Relaxed point defects in Cd5Sn3Ge2N10 (Pna21)

Each is one defect in a periodic cell, named by the atoms that it adds and removes. Nearby atoms may have rearranged, and its site needn't be the most stable one. Unless it was free, the lattice is the bulk crystal's, which may come from another functional.

One interstitial Sn atom (Cd40Ge16N80Sn25, charge +4), loosely relaxed in r2SCAN:
161
Lattice="0 7.0537 -5.6118 0 7.0537 5.6118 29.4611 0 0" pbc="T T T"
N 6.224 7.837 -3.79
N 12.115 7.83 -3.826
N 18.052 7.692 -3.621
N 12.377 4.553 -3.471
N 23.895 7.691 -3.532
N 6.644 4.507 -3.419
N 18.21 4.636 -3.416
N 3.54 5.951 -3.375
N 9.323 5.977 -3.428
N 21.361 6.04 -3.357
N 15.478 6.079 -3.446
N 24.051 4.574 -3.265
N 0.403 7.824 -3.341
N 0.795 4.515 -3.162
N 27.095 6.05 -3.13
Ge 8.457 4.413 -2.872
Sn 14.336 4.452 -2.878
Sn 5.568 6.152 -2.868
Sn 11.314 6.199 -2.891
Ge 17.251 6.174 -2.87
Cd 14.205 7.889 -2.899
Cd 8.361 7.954 -2.877
Cd 11.336 9.708 -2.899
Cd 17.2 9.678 -2.896
Ge 2.666 4.412 -2.794
Sn 20.154 4.42 -2.832
Ge 23.11 6.147 -2.767
Cd 20.134 7.907 -2.846
Cd 22.904 9.649 -2.809
Cd 5.562 9.715 -2.821
Sn 25.983 4.377 -2.67
Cd 2.609 7.89 -2.73
Cd 25.952 7.974 -2.748
Sn 29.072 6.097 -2.61
Cd 29 9.627 -2.492
N 3.003 4.309 -0.953
N 8.543 4.288 -1.009
N 17.339 6.27 -1.001
N 8.515 11.352 -1.011
N 23.306 6.271 -0.906
N 2.505 11.32 -0.894
N 20.303 4.188 -0.782
N 14.342 4.327 -0.84
N 5.712 6.419 -0.828
N 11.406 6.415 -0.841
N 20.248 11.24 -0.784
N 14.353 11.381 -0.841
N 8.138 0.983 -0.626
N 13.98 0.972 -0.647
N 20.129 1.073 -0.586
N 5.471 2.416 -0.576
N 11.251 2.414 -0.634
N 17.071 2.499 -0.649
N 26.247 4.159 -0.576
N 13.979 8.022 -0.647
N 8.148 8.09 -0.608
N 20.124 8.123 -0.584
N 5.384 9.492 -0.581
N 11.262 9.479 -0.641
N 17.067 9.543 -0.65
N 22.766 9.616 -0.56
N 26.123 11.29 -0.602
N 2.331 1.043 -0.489
N 25.839 0.956 -0.548
N 22.82 2.512 -0.539
N 28.973 6.147 -0.473
N 2.286 8.009 -0.464
N 25.824 8.365 -0.51
N 29.019 13.379 -0.499
N 28.606 2.584 -0.331
N 28.683 9.614 -0.336
Ge 12.194 0.876 -0.085
Sn 18.121 0.856 -0.06
Sn 9.293 2.62 -0.074
Sn 15.097 2.606 -0.07
Cd 6.532 4.413 -0.065
Cd 12.222 4.426 -0.111
Cd 18.089 4.398 -0.064
Cd 9.299 6.195 -0.083
Cd 15.224 6.218 -0.085
Ge 12.193 7.934 -0.085
Sn 18.118 7.901 -0.059
Sn 9.312 9.709 -0.069
Sn 15.096 9.656 -0.07
Cd 6.501 11.47 -0.06
Cd 12.238 11.484 -0.109
Cd 18.057 11.451 -0.056
Cd 9.313 13.236 -0.077
Cd 15.224 13.276 -0.086
Sn 23.809 0.821 0.027
Ge 6.388 0.866 -0.038
Ge 26.711 2.423 0.04
Ge 20.984 2.636 -0.019
Cd 21.082 6.154 -0.038
Cd 26.549 6.434 -0.045
Ge 6.398 7.976 -0.04
Sn 23.812 7.996 0.044
Sn 3.445 9.698 0.012
Ge 20.952 9.701 -0.02
Cd 3.475 13.209 -0.014
Cd 21.03 13.19 -0.014
Sn 3.566 2.603 0.057
Cd 23.871 4.367 0.062
Cd 1.393 5.015 0.116
Cd 3.772 6.327 0.055
Cd 23.87 11.427 0.096
Sn 0.441 0.981 0.234
Sn 0.364 8 0.24
Ge 26.875 9.771 0.164
Cd 0.539 11.451 0.195
Cd 26.892 13.201 0.224
Sn 28.273 4.39 0.802
N 20.917 2.76 1.843
N 6.181 7.82 1.818
N 12.112 7.833 1.785
N 20.929 9.812 1.847
N 26.935 2.85 1.916
N 15.104 2.73 1.968
N 9.154 2.869 1.977
N 18.046 7.693 1.992
N 15.108 9.784 1.968
N 26.88 9.808 2.042
N 9.165 9.918 1.981
N 3.279 2.845 2.097
N 12.373 4.554 2.138
N 23.885 7.664 2.086
N 3.324 9.915 2.054
N 6.621 4.519 2.195
N 18.191 4.635 2.188
N 27.258 5.786 2.16
N 9.315 5.977 2.177
N 21.325 6.034 2.222
N 15.469 6.082 2.166
N 0.614 4.543 2.261
N 24.023 4.581 2.298
N 3.464 5.919 2.288
N 0.387 7.902 2.272
Ge 8.443 4.417 2.734
Sn 14.332 4.451 2.732
Sn 11.307 6.2 2.716
Ge 17.243 6.176 2.741
Cd 14.202 7.891 2.713
Cd 8.344 7.952 2.719
Cd 11.341 9.707 2.722
Cd 17.204 9.681 2.716
Sn 20.131 4.418 2.776
Sn 5.537 6.147 2.793
Ge 23.06 6.131 2.829
Cd 20.129 7.909 2.765
Cd 25.952 7.914 2.798
Cd 5.553 9.719 2.783
Cd 22.921 9.655 2.819
Ge 2.573 4.368 2.86
Cd 2.605 7.954 2.873
Sn 25.904 4.356 2.98
Cd 28.98 9.812 3.005
Sn 29.097 6.236 3.106
N 17.339 6.278 4.61
N 23.18 6.211 4.689
N 5.562 6.391 4.837
N 11.413 6.409 4.767

One interstitial Sn atom (Cd40Ge16N80Sn25, charge +2), loosely relaxed in r2SCAN:
161
Lattice="0 7.0537 -5.6118 0 7.0537 5.6118 29.4611 0 0" pbc="T T T"
N 12.114 7.821 -3.779
N 6.216 7.828 -3.748
N 18.035 7.679 -3.601
N 23.773 7.69 -3.591
N 0.454 7.842 -3.503
N 6.638 4.529 -3.371
N 12.366 4.545 -3.431
N 18.189 4.618 -3.398
N 9.321 5.977 -3.386
N 21.316 6.007 -3.389
N 15.464 6.068 -3.414
N 0.812 4.411 -3.331
N 3.516 5.919 -3.31
N 24.043 4.592 -3.219
N 27.181 6.015 -3.105
Cd 25.885 7.903 -3.118
Cd 14.195 7.883 -2.862
Cd 20.143 7.891 -2.856
Cd 17.207 9.675 -2.874
Ge 8.435 4.417 -2.831
Sn 14.32 4.439 -2.847
Sn 20.143 4.39 -2.837
Sn 29.262 6.078 -2.772
Sn 5.522 6.158 -2.8
Sn 11.296 6.192 -2.845
Ge 17.24 6.159 -2.846
Ge 23.063 6.151 -2.791
Cd 2.616 7.942 -2.768
Cd 8.319 7.954 -2.842
Cd 5.535 9.727 -2.798
Cd 11.311 9.697 -2.849
Cd 22.957 9.688 -2.848
Ge 2.616 4.369 -2.749
Cd 29.03 9.701 -2.693
Sn 26.013 4.378 -2.643
Sn 26.035 11.131 -2.343
N 8.533 4.296 -0.967
N 17.328 6.26 -0.976
N 8.54 11.35 -0.966
N 2.596 4.291 -0.874
N 23.192 6.329 -0.928
Cd 27.243 7.111 -0.875
N 2.648 11.348 -0.881
N 20.295 4.163 -0.781
N 14.328 4.318 -0.808
N 5.587 6.407 -0.75
N 11.405 6.4 -0.794
N 25.763 8.728 -0.801
N 20.245 11.234 -0.79
N 14.323 11.369 -0.809
N 29.22 6.298 -0.712
N 8.115 1.002 -0.574
N 13.966 0.965 -0.609
N 20.074 1.027 -0.59
N 11.235 2.405 -0.59
N 22.723 2.388 -0.627
N 17.055 2.481 -0.623
N 25.995 4.052 -0.573
N 13.967 8.014 -0.609
N 8.125 8.05 -0.575
N 20.099 8.128 -0.598
N 11.237 9.456 -0.59
N 17.049 9.535 -0.626
N 22.776 9.622 -0.589
N 2.398 1.034 -0.526
N 5.437 2.463 -0.533
N 2.428 8.101 -0.511
N 5.465 9.517 -0.542
N 25.942 1.083 -0.376
N 28.696 2.542 -0.449
N 28.676 9.57 -0.413
N 26.134 11.416 -0.339
Cd 23.612 4.276 -0.196
Cd 12.199 4.41 -0.068
Cd 18.09 4.382 -0.054
Cd 15.21 6.209 -0.059
Cd 12.195 11.464 -0.069
Cd 21.096 13.184 -0.051
Cd 15.196 13.26 -0.053
Sn 18.09 0.822 -0.043
Sn 23.906 0.833 -0.03
Ge 6.344 0.897 0
Ge 12.176 0.871 -0.039
Sn 9.265 2.629 -0.029
Sn 15.084 2.598 -0.04
Ge 20.943 2.578 -0.036
Sn 3.488 2.68 0.045
Cd 6.489 4.441 -0.016
Cd 3.485 6.158 0.024
Cd 9.277 6.191 -0.034
Cd 21.062 6.174 -0.033
Ge 6.354 7.947 -0.001
Ge 12.177 7.922 -0.039
Sn 18.112 7.898 -0.043
Sn 23.95 8.026 -0.039
Sn 15.08 9.65 -0.04
Sn 9.267 9.681 -0.03
Ge 20.972 9.69 -0.043
Cd 0.601 11.394 0.027
Cd 18.071 11.438 -0.044
Cd 6.496 11.504 -0.02
Cd 3.479 13.231 0.038
Cd 9.274 13.25 -0.034
Sn 0.463 0.939 0.069
Ge 26.929 2.609 0.136
Cd 0.535 4.355 0.09
Sn 0.523 8.007 0.149
Sn 3.529 9.742 0.051
Cd 23.886 11.435 0.141
Cd 27.067 13.316 0.148
Ge 26.92 9.836 0.238
Sn 25.852 5.679 0.856
N 20.938 2.746 1.831
N 12.115 7.819 1.833
N 20.91 9.787 1.827
N 6.221 7.825 1.863
N 15.107 2.724 2
N 26.93 2.721 2.013
N 9.159 2.871 2.022
N 18.056 7.675 2.012
N 23.954 7.705 2.04
N 15.102 9.773 1.999
N 9.162 9.923 2.022
N 3.352 2.875 2.097
N 26.855 9.769 2.093
N 3.368 9.901 2.106
N 6.636 4.534 2.243
N 12.367 4.545 2.18
N 18.211 4.628 2.201
N 24.288 4.681 2.171
N 9.322 5.977 2.225
N 21.399 5.996 2.213
N 15.469 6.066 2.19
N 0.382 7.81 2.17
N 0.77 4.464 2.337
N 3.513 5.928 2.285
N 27.059 5.8 2.584
Cd 14.195 7.878 2.75
Cd 22.948 9.628 2.73
Cd 17.201 9.661 2.739
Ge 8.433 4.419 2.782
Sn 14.321 4.442 2.764
Sn 20.164 4.409 2.771
Sn 5.514 6.161 2.81
Sn 11.296 6.191 2.768
Ge 17.244 6.159 2.758
Ge 23.16 6.154 2.782
Cd 2.585 7.918 2.846
Cd 20.165 7.871 2.758
Cd 8.322 7.952 2.77
Cd 5.548 9.718 2.826
Cd 11.313 9.696 2.762
Ge 2.594 4.396 2.857
Sn 29.092 6.074 2.914
Cd 29.002 9.722 2.924
Cd 26.065 7.891 2.999
N 23.237 6.211 4.641
N 17.303 6.25 4.628
N 11.404 6.402 4.818
N 5.582 6.409 4.862
N 29.128 6.258 4.958

One interstitial Sn atom (Cd40Ge16N80Sn25, charge +3, atomic moments summing to 0.8 μB), loosely relaxed in r2SCAN:
161
Lattice="0 7.0537 -5.6118 0 7.0537 5.6118 29.4611 0 0" pbc="T T T"
N 6.24 7.84 -3.771
N 12.118 7.828 -3.806
N 18.043 7.692 -3.605
N 12.378 4.553 -3.454
N 23.869 7.686 -3.541
N 6.648 4.517 -3.399
N 18.202 4.636 -3.403
N 3.543 5.967 -3.359
N 9.329 5.979 -3.409
N 21.342 6.034 -3.356
N 15.474 6.078 -3.429
N 0.408 7.852 -3.398
N 24.038 4.575 -3.29
N 0.798 4.522 -3.194
N 27.098 6.031 -3.181
Ge 8.456 4.418 -2.854
Sn 14.336 4.449 -2.863
Sn 11.314 6.198 -2.871
Ge 17.248 6.173 -2.853
Cd 14.207 7.889 -2.88
Cd 8.362 7.958 -2.86
Cd 11.339 9.706 -2.878
Cd 17.203 9.68 -2.88
Ge 2.657 4.425 -2.79
Sn 20.151 4.413 -2.826
Ge 23.099 6.14 -2.776
Sn 5.563 6.16 -2.848
Cd 20.136 7.904 -2.838
Cd 25.953 7.952 -2.788
Cd 5.561 9.721 -2.81
Cd 22.911 9.65 -2.815
Sn 25.981 4.361 -2.714
Sn 29.082 6.124 -2.658
Cd 2.597 7.92 -2.743
Cd 29.006 9.664 -2.552
N 8.548 4.291 -0.991
N 17.331 6.271 -0.984
N 8.53 11.353 -0.992
N 2.973 4.329 -0.941
N 23.277 6.266 -0.915
N 2.573 11.34 -0.865
N 20.284 4.183 -0.776
N 14.339 4.326 -0.825
N 5.709 6.422 -0.805
N 11.411 6.413 -0.822
N 20.237 11.229 -0.778
N 14.35 11.379 -0.826
N 25.793 0.919 -0.578
N 8.143 0.99 -0.607
N 13.98 0.97 -0.63
N 20.115 1.07 -0.578
N 5.468 2.427 -0.557
N 11.254 2.412 -0.615
N 17.066 2.498 -0.635
N 26.191 4.124 -0.626
N 28.991 6.238 -0.556
N 13.979 8.021 -0.63
N 8.159 8.086 -0.592
N 20.115 8.118 -0.577
N 5.415 9.499 -0.564
N 11.265 9.476 -0.62
N 17.063 9.541 -0.634
N 22.763 9.599 -0.562
N 26.099 11.271 -0.639
N 2.334 1.058 -0.501
N 22.801 2.508 -0.544
N 2.316 8.047 -0.476
N 25.828 8.338 -0.542
N 29.028 13.35 -0.541
N 28.541 2.48 -0.428
N 28.683 9.644 -0.388
Ge 12.196 0.875 -0.065
Sn 9.294 2.624 -0.055
Sn 15.096 2.605 -0.056
Cd 12.221 4.424 -0.092
Cd 9.3 6.195 -0.062
Cd 15.223 6.215 -0.068
Cd 26.629 6.423 -0.096
Ge 12.195 7.932 -0.065
Sn 15.095 9.654 -0.056
Cd 12.235 11.482 -0.091
Cd 9.31 13.241 -0.058
Cd 15.222 13.273 -0.067
Sn 23.789 0.811 0.017
Ge 6.389 0.878 -0.021
Sn 18.118 0.856 -0.044
Ge 26.67 2.39 -0.009
Ge 20.978 2.632 -0.017
Cd 6.526 4.419 -0.046
Cd 18.088 4.397 -0.049
Cd 23.884 4.362 0.041
Cd 21.086 6.148 -0.038
Sn 18.119 7.9 -0.043
Ge 6.406 7.977 -0.023
Sn 23.83 7.981 0.032
Sn 3.476 9.711 0.03
Sn 9.312 9.708 -0.049
Ge 20.957 9.692 -0.017
Cd 18.059 11.45 -0.044
Cd 6.505 11.478 -0.043
Cd 3.483 13.24 0.001
Cd 21.021 13.183 -0.01
Sn 3.55 2.624 0.062
Cd 1.333 5.005 0.133
Cd 3.742 6.331 0.059
Ge 26.873 9.76 0.12
Cd 23.871 11.423 0.07
Sn 0.422 0.966 0.176
Sn 0.376 8.033 0.186
Cd 0.562 11.451 0.156
Cd 26.899 13.185 0.168
Sn 28.266 4.338 0.736
N 20.906 2.755 1.847
N 6.21 7.83 1.837
N 12.115 7.831 1.805
N 20.921 9.807 1.85
N 26.886 2.815 1.874
N 15.104 2.729 1.982
N 9.167 2.873 1.995
N 18.039 7.693 2.007
N 15.107 9.783 1.982
N 26.862 9.789 1.995
N 9.174 9.926 2.001
N 3.317 2.869 2.108
N 23.873 7.667 2.077
N 3.345 9.929 2.073
N 6.637 4.527 2.215
N 12.376 4.553 2.156
N 18.186 4.635 2.204
N 27.237 5.808 2.158
N 9.325 5.979 2.197
N 21.312 6.031 2.22
N 15.467 6.081 2.183
N 0.395 7.901 2.221
N 0.716 4.561 2.324
N 24.01 4.581 2.283
N 3.505 5.94 2.302
Sn 14.334 4.45 2.747
Sn 11.311 6.198 2.737
Cd 14.205 7.891 2.731
Cd 8.351 7.957 2.74
Cd 11.342 9.706 2.742
Cd 17.206 9.682 2.73
Ge 8.45 4.419 2.754
Sn 20.132 4.414 2.781
Ge 23.054 6.132 2.818
Sn 5.551 6.16 2.808
Ge 17.242 6.175 2.758
Cd 20.134 7.905 2.773
Cd 25.977 7.867 2.764
Cd 5.553 9.724 2.803
Cd 22.932 9.653 2.811
Ge 2.603 4.394 2.886
Sn 25.905 4.353 2.941
Cd 2.594 7.962 2.861
Cd 28.968 9.81 2.95
Sn 29.103 6.228 3.059
N 17.33 6.278 4.627
N 23.142 6.205 4.679
N 11.417 6.409 4.787
N 5.582 6.399 4.854

One interstitial Sn atom (Cd40Ge16N80Sn25, charge +1, atomic moments summing to 0.7 μB), loosely relaxed in r2SCAN:
161
Lattice="0 7.0537 -5.6118 0 7.0537 5.6118 29.4611 0 0" pbc="T T T"
N 12.115 7.821 -3.774
N 6.226 7.826 -3.744
N 18.029 7.68 -3.597
N 23.764 7.692 -3.598
N 0.464 7.84 -3.506
N 6.644 4.53 -3.368
N 12.367 4.545 -3.427
N 18.186 4.62 -3.395
N 9.325 5.977 -3.382
N 21.311 6.009 -3.39
N 15.461 6.067 -3.41
N 0.824 4.41 -3.334
N 3.525 5.919 -3.311
N 24.038 4.592 -3.224
N 27.182 6.016 -3.102
Cd 25.881 7.902 -3.122
Cd 14.2 7.883 -2.858
Cd 20.152 7.891 -2.857
Cd 17.217 9.677 -2.872
Cd 22.969 9.697 -2.855
Ge 8.435 4.418 -2.827
Sn 14.323 4.437 -2.842
Sn 20.148 4.39 -2.837
Sn 29.26 6.074 -2.778
Sn 5.519 6.158 -2.798
Sn 11.297 6.191 -2.84
Ge 17.241 6.16 -2.842
Ge 23.066 6.152 -2.794
Cd 2.608 7.943 -2.768
Cd 8.317 7.955 -2.838
Cd 5.53 9.725 -2.795
Cd 11.313 9.697 -2.845
Ge 2.618 4.369 -2.75
Cd 29.023 9.698 -2.697
Sn 26.011 4.377 -2.644
Sn 26.021 11.127 -2.351
N 8.534 4.296 -0.963
N 17.319 6.261 -0.972
N 8.541 11.351 -0.963
N 2.606 4.292 -0.875
N 23.187 6.331 -0.932
Cd 27.242 7.117 -0.887
N 2.656 11.35 -0.883
N 20.284 4.162 -0.781
N 14.323 4.316 -0.803
N 11.403 6.4 -0.79
N 25.761 8.741 -0.806
N 20.235 11.234 -0.791
N 14.318 11.367 -0.804
N 29.229 6.301 -0.717
N 5.593 6.406 -0.747
N 8.118 1.002 -0.57
N 13.963 0.965 -0.605
N 20.068 1.026 -0.59
N 11.233 2.404 -0.585
N 22.713 2.386 -0.636
N 17.053 2.481 -0.621
N 25.991 4.035 -0.577
N 13.965 8.015 -0.606
N 8.128 8.051 -0.571
N 20.093 8.128 -0.6
N 11.236 9.456 -0.585
N 17.047 9.534 -0.624
N 22.767 9.625 -0.596
N 2.401 1.035 -0.529
N 5.44 2.462 -0.529
N 28.699 2.542 -0.456
N 2.434 8.102 -0.512
N 5.468 9.516 -0.538
N 25.944 1.075 -0.382
N 28.677 9.576 -0.418
N 26.139 11.423 -0.345
Cd 23.613 4.272 -0.196
Cd 12.198 4.409 -0.064
Cd 18.098 4.384 -0.051
Cd 15.214 6.208 -0.056
Cd 12.195 11.463 -0.064
Cd 21.107 13.182 -0.053
Sn 18.094 0.822 -0.04
Sn 23.907 0.833 -0.039
Ge 6.342 0.896 0.003
Ge 12.176 0.871 -0.035
Sn 9.262 2.63 -0.024
Sn 15.088 2.597 -0.037
Ge 20.942 2.578 -0.037
Sn 3.484 2.679 0.046
Cd 6.479 4.439 -0.014
Cd 3.475 6.161 0.024
Cd 9.272 6.191 -0.03
Cd 21.071 6.174 -0.037
Ge 6.354 7.946 0.003
Ge 12.178 7.922 -0.035
Sn 18.117 7.897 -0.04
Sn 23.952 8.031 -0.044
Sn 15.084 9.649 -0.037
Sn 9.265 9.682 -0.025
Ge 20.971 9.691 -0.044
Cd 0.592 11.393 0.025
Cd 18.079 11.439 -0.042
Cd 6.487 11.502 -0.017
Cd 3.467 13.234 0.037
Cd 9.269 13.25 -0.029
Cd 15.199 13.259 -0.049
Sn 0.459 0.938 0.066
Ge 26.93 2.601 0.134
Cd 0.525 4.356 0.085
Sn 0.519 8.013 0.144
Sn 3.525 9.743 0.052
Cd 23.895 11.435 0.134
Ge 26.919 9.841 0.237
Cd 27.072 13.316 0.154
Sn 25.864 5.675 0.839
N 20.929 2.745 1.829
N 12.115 7.819 1.837
N 20.9 9.785 1.825
N 6.231 7.823 1.867
N 15.106 2.722 2.003
N 26.931 2.717 2.008
N 9.164 2.872 2.027
N 18.048 7.675 2.015
N 23.947 7.707 2.033
N 15.102 9.772 2.003
N 9.167 9.924 2.027
N 3.365 2.877 2.098
N 26.853 9.766 2.092
N 3.382 9.903 2.107
N 6.64 4.534 2.247
N 12.367 4.545 2.185
N 18.206 4.629 2.205
N 24.279 4.688 2.154
N 9.325 5.977 2.23
N 21.39 6 2.209
N 15.464 6.066 2.193
N 0.389 7.81 2.164
N 0.779 4.462 2.331
N 3.518 5.929 2.285
N 27.057 5.795 2.581
Cd 22.956 9.632 2.722
Cd 17.212 9.664 2.741
Ge 8.432 4.419 2.785
Sn 14.323 4.44 2.769
Sn 20.169 4.41 2.77
Sn 5.509 6.16 2.813
Sn 11.296 6.19 2.772
Ge 17.244 6.158 2.762
Ge 23.16 6.155 2.773
Cd 2.574 7.921 2.843
Cd 14.2 7.878 2.754
Cd 20.173 7.871 2.758
Cd 8.32 7.953 2.775
Cd 5.544 9.716 2.829
Cd 11.314 9.696 2.767
Ge 2.594 4.396 2.856
Sn 29.089 6.071 2.905
Cd 28.996 9.722 2.917
Cd 26.063 7.885 2.991
N 23.23 6.21 4.633
N 17.293 6.252 4.632
N 11.401 6.402 4.823
N 29.133 6.257 4.949
N 5.586 6.408 4.865

N in place of one Cd atom (Cd39Ge16N81Sn24, charge +1), loosely relaxed in r2SCAN:
160
Lattice="0 7.0537 -5.6118 0 7.0537 5.6118 29.4611 0 0" pbc="T T T"
N 6.224 7.814 -3.817
N 12.135 7.853 -3.79
N 0.386 7.847 -3.59
N 9.316 5.953 -3.451
N 23.883 7.708 -3.536
N 0.748 4.497 -3.4
N 6.628 4.521 -3.441
N 3.495 5.932 -3.409
N 27.103 6.019 -3.39
N 18.075 7.73 -3.445
N 24.039 4.597 -3.336
N 15.541 6.115 -3.31
N 21.351 6.051 -3.319
N 18.228 4.65 -3.244
Sn 11.275 6.193 -3.008
Ge 2.54 4.401 -2.851
Ge 8.4 4.404 -2.874
Sn 5.475 6.15 -2.878
Cd 2.515 7.939 -2.871
Cd 8.27 7.971 -2.884
Cd 5.46 9.711 -2.875
Sn 14.525 4.437 -2.767
Sn 26.025 4.378 -2.807
Sn 29.073 6.127 -2.824
Ge 23.152 6.16 -2.782
Cd 14.189 7.882 -2.775
Cd 26.052 7.925 -2.81
Cd 11.26 9.701 -2.77
Cd 17.231 9.716 -2.753
Cd 23.034 9.68 -2.792
Cd 28.945 9.742 -2.838
Sn 20.231 4.426 -2.741
Ge 17.316 6.206 -2.697
Cd 20.246 7.918 -2.735
N 2.608 4.299 -0.977
N 8.515 4.307 -1.014
N 8.525 11.336 -1.033
N 2.609 11.352 -0.977
N 11.504 6.297 -0.948
N 23.232 6.283 -0.914
N 26.121 4.167 -0.752
N 17.302 6.302 -0.821
N 29.064 6.252 -0.782
N 5.568 6.393 -0.825
N 26.119 11.22 -0.752
N 20.293 4.184 -0.689
N 14.323 4.345 -0.748
N 20.278 11.237 -0.689
N 2.347 1.025 -0.617
N 8.112 1.009 -0.638
N 5.407 2.448 -0.608
N 11.268 2.511 -0.637
N 28.699 2.547 -0.579
N 2.346 8.08 -0.616
N 8.109 8.053 -0.618
N 11.204 9.309 -0.616
N 5.409 9.497 -0.611
N 28.698 9.601 -0.58
N 13.998 1.024 -0.501
N 20.129 1.076 -0.494
N 25.959 1.11 -0.548
N 22.824 2.513 -0.519
N 14.001 8.003 -0.53
N 20.104 8.139 -0.475
N 25.954 8.165 -0.548
N 17.024 9.603 -0.491
N 22.813 9.566 -0.519
N 17.07 2.515 -0.42
N 14.043 11.405 -0.319
Ge 6.319 0.892 -0.075
Ge 12.172 0.947 -0.055
Sn 9.25 2.64 -0.087
Cd 6.425 4.427 -0.088
Cd 3.416 6.178 -0.059
Cd 9.288 6.202 -0.119
Ge 6.314 7.938 -0.074
Ge 12.169 7.858 -0.081
Sn 9.284 9.683 -0.09
Cd 6.441 11.47 -0.101
Cd 3.421 13.231 -0.062
Cd 9.253 13.226 -0.105
Sn 0.385 0.917 -0.021
Sn 23.99 0.891 0.02
Ge 26.914 2.646 -0.005
Sn 3.432 2.669 -0.048
Cd 0.516 4.356 -0.043
Cd 12.191 4.428 0.015
Cd 23.993 4.381 0.009
Cd 21.185 6.161 0.036
Cd 26.949 6.159 -0.031
Sn 23.985 7.946 0.02
Sn 0.384 7.972 -0.021
Sn 3.435 9.722 -0.05
Ge 26.913 9.699 -0.005
Cd 0.518 11.41 -0.043
Cd 23.993 11.431 0.011
Cd 21.194 13.207 0.028
Cd 26.95 13.211 -0.032
Sn 18.184 0.868 0.112
Ge 21.051 2.635 0.052
Sn 15.101 2.658 0.117
Cd 18.181 4.429 0.084
Cd 15.233 6.185 0.131
Sn 18.142 7.938 0.088
Ge 21.04 9.692 0.057
Cd 18.172 11.468 0.105
Cd 15.287 13.401 0.084
Sn 15.105 9.562 0.183
N 12.817 11.611 0.283
N 12.769 11.722 1.587
N 12.141 7.739 1.8
N 6.2 7.818 1.794
N 20.928 2.758 1.918
N 26.841 2.75 1.868
N 20.919 9.803 1.924
N 26.842 9.802 1.868
N 3.322 2.878 2.005
N 9.171 2.867 1.965
N 0.386 7.848 2.022
N 3.325 9.934 2.005
N 9.181 9.931 1.974
N 18.008 7.689 2.141
N 23.878 7.705 2.075
N 15.063 2.779 2.192
N 0.746 4.496 2.213
N 6.615 4.52 2.177
N 3.489 5.933 2.206
N 9.312 5.966 2.15
N 27.103 6.02 2.222
N 15.183 9.692 2.203
N 12.325 4.54 2.261
N 24.038 4.6 2.274
N 21.341 6.045 2.299
N 18.21 4.647 2.351
N 15.422 6.014 2.444
Ge 8.401 4.41 2.712
Sn 5.468 6.149 2.738
Cd 2.514 7.941 2.74
Cd 8.254 7.936 2.704
Cd 11.216 9.535 2.718
Cd 5.458 9.715 2.74
Ge 2.539 4.4 2.762
Sn 26.024 4.379 2.804
Sn 29.073 6.128 2.787
Sn 11.236 6.182 2.833
Ge 23.145 6.158 2.83
Cd 26.049 7.924 2.801
Cd 23.031 9.674 2.821
Cd 28.946 9.743 2.774
Sn 20.209 4.421 2.867
Ge 17.255 6.161 2.917
Cd 14.142 7.846 2.882
Cd 20.211 7.9 2.856
Cd 17.332 9.678 2.94
Sn 14.195 4.443 3.001
N 23.241 6.28 4.697
N 17.324 6.288 4.791
N 29.065 6.251 4.83
N 5.579 6.396 4.791
N 11.321 6.587 4.8
